Relaxed structures: Fm-3m Rb2Te(111) on Fd-3m CoCr2O4(111)

2 cells of Rb2Te(111) on 2 of CoCr2O4(111), with [10-1] along [10-1]; the film is strained by −2.2% and −2.2% in the plane and +2.0% along its normal. The learned potential PET-MAD placed the film on the substrate, for up to three pairs of terminations. DFT then relaxed up to 6 Å on each side of the interface, with the rest of the substrate held and the rest of the film rigid, and the same atoms of each slab alone.

The interface (16 Co, 32 Cr, 64 O, 16 Rb and 8 Te atoms), relaxed in r2SCAN+rVV10:
136
Lattice="5.8707 0 0 0 10.1684 0 0 0 53.76" pbc="T T F"
O 2.184 3.088 7.389
Cr 2.866 2.005 8.613
Co 1.737 4.456 8.602
Co 5.843 0.048 9.43
O 4.244 1.067 9.552
O 1.621 0.98 9.699
O 1.299 5.906 9.717
O 0.018 8.397 9.787
O 3.04 8.525 9.862
O 2.966 3.366 9.964
O 0.11 3.473 9.953
Cr 1.552 7.594 10.595
Cr 2.911 0.007 10.864
Cr 4.47 2.659 10.893
Cr 4.488 7.843 10.927
Cr 1.524 2.584 11.018
Cr 0.226 5.072 11.023
O 5.838 6.776 11.841
O 2.999 1.666 11.921
O 0.018 1.855 12.046
O 2.983 6.966 11.961
O 1.611 9.259 12.021
O 4.623 4.227 12.084
O 4.287 9.349 12.088
O 1.425 4.159 12.211
Co 0.061 0.013 12.733
Co 3.032 5.167 12.703
Cr 0.006 3.39 13.348
Cr 2.902 8.482 13.271
Co 2.943 1.684 13.89
Co 5.866 6.782 13.861
O 1.339 2.616 14.565
O 4.532 2.616 14.565
O 0 4.936 14.565
O 1.596 7.7 14.565
O 4.275 7.7 14.565
O 2.935 10.02 14.565
O 0 0 14.669
O 2.935 5.084 14.669
Cr 0 1.695 15.71
Cr 1.468 4.237 15.71
Cr 4.403 4.237 15.71
Cr 2.935 6.779 15.71
Cr 1.468 9.321 15.71
Cr 4.403 9.321 15.71
O 0 3.389 16.751
O 2.935 8.474 16.751
O 1.339 0.773 16.856
O 4.532 0.773 16.856
O 2.935 3.538 16.856
O 1.596 5.857 16.856
O 4.275 5.857 16.856
O 0 8.622 16.856
Co 2.935 1.695 17.508
Co 0 6.779 17.508
Cr 0 0 18.107
Cr 2.935 5.084 18.107
Co 0 3.389 18.706
Co 2.935 8.474 18.706
O 0 1.546 19.358
O 1.596 4.311 19.358
O 4.275 4.311 19.358
O 2.935 6.631 19.358
O 1.339 9.395 19.358
O 4.532 9.395 19.358
O 2.935 1.695 19.463
O 0 6.779 19.463
Cr 1.468 0.847 20.504
Cr 4.403 0.847 20.504
Cr 2.935 3.389 20.504
Cr 1.468 5.932 20.504
Cr 4.403 5.932 20.504
Cr 0 8.474 20.504
O 0 0 21.545
O 2.935 5.084 21.545
O 2.935 0.148 21.65
O 1.596 2.468 21.65
O 4.275 2.468 21.65
O 0 5.232 21.65
O 1.339 7.552 21.65
O 4.532 7.552 21.65
Co 0 3.391 22.308
Co 2.939 8.471 22.33
Cr 2.931 1.693 22.889
Cr 5.865 6.791 22.895
Co 2.974 5.076 23.494
Co 0.044 10.139 23.51
O 4.3 0.936 24.118
O 2.932 3.229 24.144
O 1.351 5.984 24.1
O 4.548 6.02 24.143
O 1.632 0.894 24.166
O 0.051 8.309 24.157
O 0.009 3.367 24.26
O 2.961 8.488 24.295
Cr 3.079 0.023 25.275
Cr 1.491 2.513 25.31
Cr 4.393 2.555 25.283
Cr 0.007 5.084 25.268
Cr 1.55 7.493 25.267
Cr 4.451 7.638 25.364
O 2.967 1.668 26.295
O 0.073 6.757 26.251
O 1.334 4.143 26.434
O 4.507 4.196 26.427
O 2.959 6.873 26.363
O 4.381 9.314 26.361
O 5.859 1.858 26.474
Co 2.868 5.146 27.148
Co 5.338 0.271 27.482
Cr 5.772 3.404 27.657
Rb 5.433 6.888 28.763
Rb 2.704 1.868 29.018
O 5.253 3.007 29.19
Te 2.535 5.287 29.887
Te 5.644 10.086 30.016
Rb 2.675 8.537 31.232
Rb 5.561 3.877 31.501
Rb 5.58 0.156 33.741
Rb 2.644 5.241 33.741
Te 5.578 3.546 35.027
Te 2.643 8.63 35.027
Rb 2.641 1.852 36.317
Rb 5.577 6.936 36.317
Rb 5.58 3.546 38.738
Rb 2.644 8.63 38.738
Te 2.643 1.851 40.024
Te 5.578 6.936 40.024
Rb 5.577 0.157 41.314
Rb 2.641 5.242 41.314
Rb 2.65 1.847 43.712
Rb 5.585 6.931 43.712
Te 5.58 0.156 45.041
Te 2.644 5.24 45.041
Rb 5.578 3.546 46.309
Rb 2.643 8.63 46.309

The strained slab of Fm-3m Rb2Te(111) alone (16 Rb and 8 Te atoms), relaxed in r2SCAN+rVV10:
24
Lattice="5.8707 0 0 0 10.1684 0 0 0 30.72" pbc="T T F"
Rb 2.728 1.845 6.577
Rb 5.664 6.929 6.577
Te 5.663 0.149 7.85
Te 2.727 5.233 7.85
Rb 5.665 3.539 9.178
Rb 2.73 8.624 9.178
Rb 5.668 0.15 11.576
Rb 2.733 5.235 11.576
Te 5.667 3.54 12.862
Te 2.732 8.624 12.862
Rb 2.73 1.846 14.152
Rb 5.665 6.93 14.152
Rb 5.668 3.54 16.573
Rb 2.733 8.624 16.573
Te 2.732 1.845 17.859
Te 5.667 6.93 17.859
Rb 5.665 0.151 19.149
Rb 2.73 5.236 19.149
Rb 2.739 1.841 21.547
Rb 5.674 6.925 21.547
Te 5.669 0.15 22.875
Te 2.733 5.234 22.875
Rb 5.667 3.54 24.143
Rb 2.731 8.624 24.143

The interface (16 Co, 32 Cr, 64 O, 16 Rb and 8 Te atoms), relaxed in r2SCAN+rVV10:
136
Lattice="5.8707 0 0 0 10.1684 0 0 0 53.76" pbc="T T F"
O 2.19 3.092 7.402
Cr 2.866 2.006 8.626
Co 1.742 4.46 8.614
Co 5.843 0.047 9.443
O 4.243 1.068 9.565
O 1.621 0.98 9.71
O 1.301 5.906 9.729
O 0.018 8.396 9.799
O 3.04 8.525 9.874
O 2.966 3.367 9.977
O 0.11 3.472 9.966
Cr 1.552 7.595 10.609
Cr 2.912 0.006 10.876
Cr 4.47 2.659 10.905
Cr 4.488 7.843 10.939
Cr 1.524 2.584 11.03
Cr 0.226 5.072 11.034
O 2.999 1.665 11.933
O 5.838 6.775 11.854
O 2.983 6.965 11.974
O 1.611 9.259 12.033
O 0.018 1.855 12.058
O 4.623 4.227 12.096
O 4.288 9.349 12.1
O 1.425 4.16 12.223
Co 0.062 0.013 12.746
Co 3.032 5.167 12.716
Cr 2.902 8.482 13.283
Cr 0.006 3.39 13.36
Co 2.942 1.684 13.902
Co 5.866 6.782 13.874
O 1.339 2.616 14.576
O 4.532 2.616 14.576
O 0 4.936 14.576
O 1.596 7.7 14.576
O 4.275 7.7 14.576
O 2.935 10.02 14.576
O 0 0 14.681
O 2.935 5.084 14.681
Cr 0 1.695 15.722
Cr 1.468 4.237 15.722
Cr 4.403 4.237 15.722
Cr 2.935 6.779 15.722
Cr 1.468 9.321 15.722
Cr 4.403 9.321 15.722
O 0 3.389 16.763
O 2.935 8.474 16.763
O 1.339 0.773 16.868
O 4.532 0.773 16.868
O 2.935 3.538 16.868
O 1.596 5.857 16.868
O 4.275 5.857 16.868
O 0 8.622 16.868
Co 2.935 1.695 17.52
Co 0 6.779 17.52
Cr 0 0 18.119
Cr 2.935 5.084 18.119
Co 0 3.389 18.718
Co 2.935 8.474 18.718
O 0 1.546 19.37
O 1.596 4.311 19.37
O 4.275 4.311 19.37
O 2.935 6.631 19.37
O 1.339 9.395 19.37
O 4.532 9.395 19.37
O 2.935 1.695 19.475
O 0 6.779 19.475
Cr 1.468 0.847 20.516
Cr 4.403 0.847 20.516
Cr 2.935 3.389 20.516
Cr 1.468 5.932 20.516
Cr 4.403 5.932 20.516
Cr 0 8.474 20.516
O 0 0 21.557
O 2.935 5.084 21.557
O 2.935 0.148 21.662
O 1.596 2.468 21.662
O 4.275 2.468 21.662
O 0 5.232 21.662
O 1.339 7.552 21.662
O 4.532 7.552 21.662
Co 0.001 3.392 22.305
Co 2.942 8.472 22.358
Cr 2.946 1.691 22.893
Cr 5.87 6.797 22.918
Co 2.991 5.085 23.506
Co 0.066 10.134 23.521
O 4.319 0.937 24.115
O 2.964 3.237 24.138
O 1.361 5.988 24.119
O 1.665 0.872 24.154
O 0.016 3.382 24.247
O 4.558 6.039 24.181
O 0.074 8.312 24.206
O 2.993 8.474 24.335
Cr 3.126 0.023 25.291
Cr 1.506 2.497 25.27
Cr 4.423 2.55 25.284
Cr 0.021 5.076 25.288
Cr 1.574 7.472 25.304
Cr 4.474 7.644 25.418
O 2.977 1.675 26.284
O 0.103 6.749 26.299
O 0.036 1.826 26.383
O 1.342 4.108 26.377
O 2.99 6.819 26.402
O 4.582 4.16 26.503
O 4.331 9.345 26.496
Co 2.872 5.026 27.065
Co 5.136 0.465 27.69
Cr 0.006 3.294 27.667
O 5.062 2.122 28.737
Rb 4.907 6.757 28.662
Rb 2.389 1.179 28.95
Te 1.894 4.671 29.621
Te 5.382 9.616 30.306
Rb 5.033 2.953 31.254
Rb 2.378 7.898 31.339
Rb 2.286 4.633 33.774
Rb 5.222 9.718 33.774
Te 5.22 2.939 35.06
Te 2.285 8.023 35.06
Rb 2.283 1.245 36.35
Rb 5.219 6.329 36.35
Rb 5.222 2.939 38.771
Rb 2.286 8.023 38.771
Te 2.285 1.244 40.057
Te 5.22 6.328 40.057
Rb 2.283 4.635 41.347
Rb 5.219 9.719 41.347
Rb 2.292 1.24 43.745
Rb 5.228 6.324 43.745
Te 2.287 4.633 45.073
Te 5.222 9.717 45.073
Rb 5.22 2.939 46.341
Rb 2.285 8.023 46.341
